Relaxed surfaces of Pt2PdSi (Cmcm)

Miller indices refer to the conventional cell with roughly a = 3.9 Å, b = 15.8 Å, c = 3.9 Å. A slab's termination, or an adsorbate's site, needn't be the most stable one. Unless it was free, the lattice is the bulk crystal's, which may come from another functional.

A (010) slab (8 Pd, 16 Pt and 8 Si atoms), relaxed in RPBE:
32
Lattice="5.6757 0 0 0.0793 5.6751 0 0 0 28.024" pbc="T T F"
Pt 1.72 0.303 7.237
Pd 4.597 1.094 7.174
Pd 2.55 3.17 7.167
Pt 5.428 3.959 7.237
Si 0.738 2.132 8.453
Si 3.613 4.967 8.453
Pt 2.138 0.714 10.035
Pt 4.972 0.714 9.996
Pt 2.178 3.548 9.997
Pt 5.011 3.548 10.035
Si 3.575 2.131 11.507
Si 0.777 4.968 11.506
Pd 2.138 0.713 12.915
Pt 4.975 0.711 12.913
Pd 5.013 3.548 12.915
Pt 2.175 3.55 12.916
Pd 0.736 2.129 15.066
Pt 3.574 2.131 15.068
Pt 0.778 4.967 15.065
Pd 3.616 4.969 15.066
Si 4.975 0.711 16.473
Si 2.176 3.549 16.475
Pt 0.736 2.128 17.945
Pt 3.617 4.969 17.945
Pt 3.577 2.128 17.985
Pt 0.775 4.969 17.983
Si 2.136 0.709 19.528
Si 5.016 3.55 19.528
Pt 1.153 2.539 20.743
Pt 3.201 4.557 20.743
Pd 3.952 1.748 20.807
Pd 0.403 5.347 20.813

A (010) slab with H added as an adsorbate (1 H, 16 Pd, 32 Pt and 16 Si atoms), relaxed in RPBE with the first 32 atoms held:
65
Lattice="-5.5963 5.6751 0 -5.755 -5.6751 0 0 0 28.024" pbc="T T F"
Pd -3.205 -2.505 5.917
Pd -6.754 1.094 5.924
Pd -1.079 1.094 5.924
Pd -3.126 3.17 5.917
Pt -6.003 -1.716 5.987
Pt -9.631 0.303 5.987
Pt -3.955 0.303 5.987
Pt -5.923 3.959 5.987
Si -5.017 -3.543 7.203
Si -7.818 -0.708 7.203
Si -2.142 -0.708 7.203
Si -4.938 2.132 7.203
Pt -3.577 -2.128 8.747
Pt -6.379 0.714 8.746
Pt -0.704 0.714 8.746
Pt -3.498 3.548 8.747
Pt -6.419 -2.128 8.785
Pt -9.213 0.714 8.785
Pt -3.538 0.714 8.785
Pt -6.34 3.548 8.785
Si -4.978 -0.707 10.256
Si -7.777 2.131 10.257
Si -2.101 2.131 10.257
Si -4.899 4.968 10.256
Pd -6.418 -2.127 11.665
Pt -3.58 -2.125 11.666
Pd -9.214 0.713 11.665
Pt -6.376 0.711 11.663
Pd -3.538 0.713 11.665
Pt -0.7 0.711 11.663
Pd -6.339 3.548 11.665
Pt -3.501 3.55 11.666
Pd -5.021 -3.548 13.8
Pd -7.816 -0.708 13.822
Pt -4.98 -0.709 13.821
Pd -2.141 -0.708 13.815
Pt -7.78 2.129 13.823
Pd -4.939 2.129 13.816
Pt -2.101 2.131 13.822
Pt -4.898 4.967 13.82
Si -3.579 -2.125 15.224
Si -6.38 0.71 15.23
Si -0.704 0.711 15.227
Si -3.501 3.549 15.231
Pt -5.02 -3.545 16.689
Pt -7.819 -0.707 16.696
Pt -4.983 -0.71 16.736
Pt -2.14 -0.704 16.693
Pt -7.781 2.128 16.739
Pt -4.945 2.127 16.69
Pt -2.1 2.124 16.745
Pt -4.907 4.971 16.743
Si -6.404 -2.153 18.281
Si -9.247 0.728 18.281
Si -3.544 0.709 18.282
Si -6.342 3.551 18.283
Pt -2.624 -1.179 19.452
Pt -8.237 -1.118 19.454
Pd -5.375 -0.325 19.54
Pd -7.403 1.732 19.537
Pt -4.505 2.562 19.463
Pt -4.626 -3.154 19.618
Pd -1.723 1.735 19.587
Pd -5.29 5.354 19.592
H -5.695 -4.21 20.456

A (010) slab with H added as an adsorbate (1 H, 16 Pd, 32 Pt and 16 Si atoms), relaxed in RPBE with the first 32 atoms held:
65
Lattice="-5.5963 5.6751 0 -5.755 -5.6751 0 0 0 28.024" pbc="T T F"
Pd -3.205 -2.505 5.917
Pd -6.754 1.094 5.924
Pd -1.079 1.094 5.924
Pd -3.126 3.17 5.917
Pt -6.003 -1.716 5.987
Pt -9.631 0.303 5.987
Pt -3.955 0.303 5.987
Pt -5.923 3.959 5.987
Si -5.017 -3.543 7.203
Si -7.818 -0.708 7.203
Si -2.142 -0.708 7.203
Si -4.938 2.132 7.203
Pt -3.577 -2.128 8.747
Pt -6.379 0.714 8.746
Pt -0.704 0.714 8.746
Pt -3.498 3.548 8.747
Pt -6.419 -2.128 8.785
Pt -9.213 0.714 8.785
Pt -3.538 0.714 8.785
Pt -6.34 3.548 8.785
Si -4.978 -0.707 10.256
Si -7.777 2.131 10.257
Si -2.101 2.131 10.257
Si -4.899 4.968 10.256
Pd -6.418 -2.127 11.665
Pt -3.58 -2.125 11.666
Pd -9.214 0.713 11.665
Pt -6.376 0.711 11.663
Pd -3.538 0.713 11.665
Pt -0.7 0.711 11.663
Pd -6.339 3.548 11.665
Pt -3.501 3.55 11.666
Pd -5.019 -3.547 13.83
Pd -7.815 -0.707 13.81
Pt -4.974 -0.711 13.813
Pd -2.138 -0.706 13.83
Pt -7.78 2.134 13.815
Pd -4.938 2.129 13.81
Pt -2.098 2.128 13.815
Pt -4.9 4.969 13.813
Si -3.579 -2.126 15.242
Si -6.378 0.712 15.219
Si -0.701 0.711 15.232
Si -3.5 3.549 15.22
Pt -5.023 -3.551 16.719
Pt -7.814 -0.704 16.69
Pt -4.98 -0.705 16.729
Pt -2.134 -0.702 16.719
Pt -7.774 2.128 16.733
Pt -4.941 2.128 16.69
Pt -2.103 2.133 16.725
Pt -4.896 4.965 16.726
Si -6.409 -2.109 18.274
Si -9.2 0.72 18.279
Si -3.556 0.704 18.274
Si -6.346 3.535 18.279
Pt -4.619 -3.147 19.542
Pt -8.24 -1.126 19.479
Pt -2.543 -1.1 19.542
Pd -1.717 1.741 19.524
Pt -4.514 2.548 19.479
Pd -5.279 5.354 19.533
Pd -5.36 -0.32 19.573
Pd -7.393 1.742 19.573
H -3.564 -2.141 20.578

A (010) slab with H added as an adsorbate (1 H, 16 Pd, 32 Pt and 16 Si atoms), relaxed in RPBE with the first 32 atoms held:
65
Lattice="-5.5963 5.6751 0 -5.755 -5.6751 0 0 0 28.024" pbc="T T F"
Pd -3.205 -2.505 5.917
Pd -6.754 1.094 5.924
Pd -1.079 1.094 5.924
Pd -3.126 3.17 5.917
Pt -6.003 -1.716 5.987
Pt -9.631 0.303 5.987
Pt -3.955 0.303 5.987
Pt -5.923 3.959 5.987
Si -5.017 -3.543 7.203
Si -7.818 -0.708 7.203
Si -2.142 -0.708 7.203
Si -4.938 2.132 7.203
Pt -3.577 -2.128 8.747
Pt -6.379 0.714 8.746
Pt -0.704 0.714 8.746
Pt -3.498 3.548 8.747
Pt -6.419 -2.128 8.785
Pt -9.213 0.714 8.785
Pt -3.538 0.714 8.785
Pt -6.34 3.548 8.785
Si -4.978 -0.707 10.256
Si -7.777 2.131 10.257
Si -2.101 2.131 10.257
Si -4.899 4.968 10.256
Pd -6.418 -2.127 11.665
Pt -3.58 -2.125 11.666
Pd -9.214 0.713 11.665
Pt -6.376 0.711 11.663
Pd -3.538 0.713 11.665
Pt -0.7 0.711 11.663
Pd -6.339 3.548 11.665
Pt -3.501 3.55 11.666
Pd -5.013 -3.543 13.819
Pd -7.812 -0.707 13.805
Pt -4.969 -0.706 13.818
Pd -2.131 -0.702 13.837
Pt -7.772 2.136 13.82
Pd -4.937 2.128 13.819
Pt -2.101 2.126 13.813
Pt -4.899 4.964 13.811
Si -6.438 -4.95 15.225
Si -9.244 -2.12 15.22
Si -3.578 -2.129 15.233
Si -6.379 0.706 15.226
Pt -7.844 -3.546 16.726
Pt -5.011 -3.543 16.705
Pt -10.649 -0.7 16.726
Pt -7.81 -0.706 16.696
Pt -4.979 -0.705 16.738
Pt -2.144 -0.718 16.715
Pt -7.769 2.124 16.741
Pt -4.932 2.131 16.687
Si -6.421 -2.115 18.283
Si -9.2 0.699 18.284
Si -3.536 0.726 18.261
Si -6.312 3.547 18.264
Pd -7.467 -3.927 19.545
Pt -4.604 -3.144 19.476
Pt -8.213 -1.107 19.515
Pt -2.556 -1.124 19.502
Pt -4.497 2.556 19.478
Pd -11.02 -0.324 19.553
Pd -5.342 -0.321 19.561
Pd -7.384 1.75 19.557
H -2.634 -1.187 21.085

A (010) slab with S added as an adsorbate (16 Pd, 32 Pt, 1 S and 16 Si atoms), relaxed in RPBE with the first 32 atoms held:
65
Lattice="-5.5963 5.6751 0 -5.755 -5.6751 0 0 0 28.024" pbc="T T F"
Pd -3.205 -2.505 5.917
Pd -6.754 1.094 5.924
Pd -1.079 1.094 5.924
Pd -3.126 3.17 5.917
Pt -6.003 -1.716 5.987
Pt -9.631 0.303 5.987
Pt -3.955 0.303 5.987
Pt -5.923 3.959 5.987
Si -5.017 -3.543 7.203
Si -7.818 -0.708 7.203
Si -2.142 -0.708 7.203
Si -4.938 2.132 7.203
Pt -3.577 -2.128 8.747
Pt -6.379 0.714 8.746
Pt -0.704 0.714 8.746
Pt -3.498 3.548 8.747
Pt -6.419 -2.128 8.785
Pt -9.213 0.714 8.785
Pt -3.538 0.714 8.785
Pt -6.34 3.548 8.785
Si -4.978 -0.707 10.256
Si -7.777 2.131 10.257
Si -2.101 2.131 10.257
Si -4.899 4.968 10.256
Pd -6.418 -2.127 11.665
Pt -3.58 -2.125 11.666
Pd -9.214 0.713 11.665
Pt -6.376 0.711 11.663
Pd -3.538 0.713 11.665
Pt -0.7 0.711 11.663
Pd -6.339 3.548 11.665
Pt -3.501 3.55 11.666
Pd -5.021 -3.546 13.831
Pd -7.814 -0.703 13.81
Pt -4.974 -0.711 13.809
Pd -2.139 -0.704 13.831
Pt -7.781 2.136 13.812
Pd -4.942 2.129 13.81
Pt -2.097 2.127 13.817
Pt -4.903 4.972 13.816
Si -3.58 -2.125 15.238
Si -6.378 0.712 15.216
Si -0.702 0.712 15.232
Si -3.5 3.55 15.219
Pt -5.025 -3.55 16.723
Pt -7.818 -0.708 16.681
Pt -4.983 -0.703 16.744
Pt -2.135 -0.7 16.723
Pt -7.773 2.127 16.744
Pt -4.937 2.133 16.681
Pt -2.106 2.136 16.731
Pt -4.894 4.963 16.731
Si -6.394 -2.103 18.246
Si -9.195 0.737 18.246
Si -3.563 0.689 18.246
Si -6.363 3.53 18.246
Pt -7.922 -0.808 19.547
Pt -4.836 2.235 19.547
Pt -4.873 -3.398 19.64
Pt -2.289 -0.85 19.64
Pd -1.969 1.997 19.573
Pd -5.034 5.105 19.574
Pd -5.098 -0.585 19.761
Pd -7.661 2.014 19.756
S -3.582 -2.123 21.105

A (010) slab (16 Pd, 32 Pt and 16 Si atoms), relaxed in RPBE with the first 32 atoms held:
64
Lattice="-5.5963 5.6751 0 -5.755 -5.6751 0 0 0 28.024" pbc="T T F"
Pd -3.205 -2.505 5.917
Pd -6.754 1.094 5.924
Pd -1.079 1.094 5.924
Pd -3.126 3.17 5.917
Pt -6.003 -1.716 5.987
Pt -9.631 0.303 5.987
Pt -3.955 0.303 5.987
Pt -5.923 3.959 5.987
Si -5.017 -3.543 7.203
Si -7.818 -0.708 7.203
Si -2.142 -0.708 7.203
Si -4.938 2.132 7.203
Pt -3.577 -2.128 8.747
Pt -6.379 0.714 8.746
Pt -0.704 0.714 8.746
Pt -3.498 3.548 8.747
Pt -6.419 -2.128 8.785
Pt -9.213 0.714 8.785
Pt -3.538 0.714 8.785
Pt -6.34 3.548 8.785
Si -4.978 -0.707 10.256
Si -7.777 2.131 10.257
Si -2.101 2.131 10.257
Si -4.899 4.968 10.256
Pd -6.418 -2.127 11.665
Pt -3.58 -2.125 11.666
Pd -9.214 0.713 11.665
Pt -6.376 0.711 11.663
Pd -3.538 0.713 11.665
Pt -0.7 0.711 11.663
Pd -6.339 3.548 11.665
Pt -3.501 3.55 11.666
Pd -5.018 -3.546 13.817
Pd -7.814 -0.707 13.816
Pt -4.977 -0.708 13.817
Pd -2.139 -0.707 13.817
Pt -7.776 2.13 13.82
Pd -4.939 2.129 13.816
Pt -2.101 2.131 13.819
Pt -4.897 4.967 13.816
Si -3.579 -2.126 15.229
Si -6.377 0.711 15.228
Si -0.701 0.711 15.228
Si -3.499 3.549 15.229
Pt -5.019 -3.547 16.696
Pt -7.814 -0.706 16.696
Pt -4.98 -0.705 16.733
Pt -2.138 -0.706 16.696
Pt -7.773 2.127 16.736
Pt -4.939 2.128 16.696
Pt -2.098 2.127 16.735
Pt -4.901 4.97 16.733
Si -6.415 -2.125 18.279
Si -9.216 0.709 18.279
Si -3.541 0.709 18.279
Si -6.335 3.55 18.279
Pt -4.598 -3.133 19.491
Pt -8.234 -1.121 19.491
Pt -2.558 -1.121 19.491
Pt -4.519 2.542 19.491
Pd -5.355 -0.325 19.562
Pd -7.396 1.745 19.556
Pd -1.721 1.745 19.554
Pd -5.275 5.349 19.561
